Relaxed surfaces of Ir3In6Te (Fmm2)

Miller indices refer to the conventional cell with roughly a = 13.3 Å, b = 13.3 Å, c = 9.4 Å. A slab's termination, or an adsorbate's site, needn't be the most stable one. Unless it was free, the lattice is the bulk crystal's, which may come from another functional.

A (311) slab (36 In, 18 Ir and 6 Te atoms), relaxed in r2SCAN with the first 24 atoms held:
60
Lattice="8.1606 0 0 0.033 13.3511 0 0 0 25.9741" pbc="T T F"
In 5.584 13.249 11.031
In 6.853 3.274 11.103
In 6.804 10.033 11.052
In 0.261 13.338 11.083
In 4.073 4.981 12.091
In 4.148 8.36 12.066
Ir 1.883 6.754 12.268
In 1.823 11.099 12.276
Ir 4.539 2.182 12.354
In 1.712 2.254 12.396
In 7.252 6.573 12.408
Ir 4.614 11.068 12.502
Te 3.62 13.318 13.5
Ir 6.259 4.28 13.57
Ir 6.411 8.983 13.559
Te 0.888 8.738 13.723
In 0.872 4.6 13.755
Ir 0.982 13.297 13.793
In 6.853 1.64 13.924
In 6.879 11.692 13.996
In 4.073 3.346 14.913
In 2.853 6.562 14.891
In 5.69 6.651 14.943
In 4.155 9.938 14.963
In 7.884 6.542 7.141
In 1.528 9.629 7.315
In 6.753 1.716 8.205
In 4.493 8.635 8.19
In 6.523 11.488 8.169
In 4.641 4.644 8.362
In 1.817 13.273 8.527
Ir 4.637 0.025 8.592
Ir 7.275 8.869 8.597
Ir 7.308 4.366 8.735
Ir 0.89 2.329 9.706
Te 6.358 6.686 9.739
Ir 0.801 10.998 9.686
Te 3.542 2.105 9.786
In 1.527 5.037 9.823
In 3.596 11.169 9.853
Ir 3.697 6.646 9.968
In 1.438 8.298 10.069
In 1.381 11.699 15.93
Ir 7.303 0.075 16.081
In 1.316 1.694 16.172
In 7.265 4.267 16.238
Ir 1.9 8.834 16.205
In 4.632 13.293 16.166
In 7.248 8.975 16.277
Ir 1.947 4.373 16.377
Ir 3.689 2.306 17.289
Te 0.914 6.586 17.443
Ir 3.546 10.997 17.404
Ir 6.413 6.644 17.469
In 6.298 11.402 17.739
Te 6.307 1.886 17.824
In 4.32 4.972 17.765
In 4.346 8.392 17.752
In 3.035 0.027 18.605
In 1.123 10.312 18.646
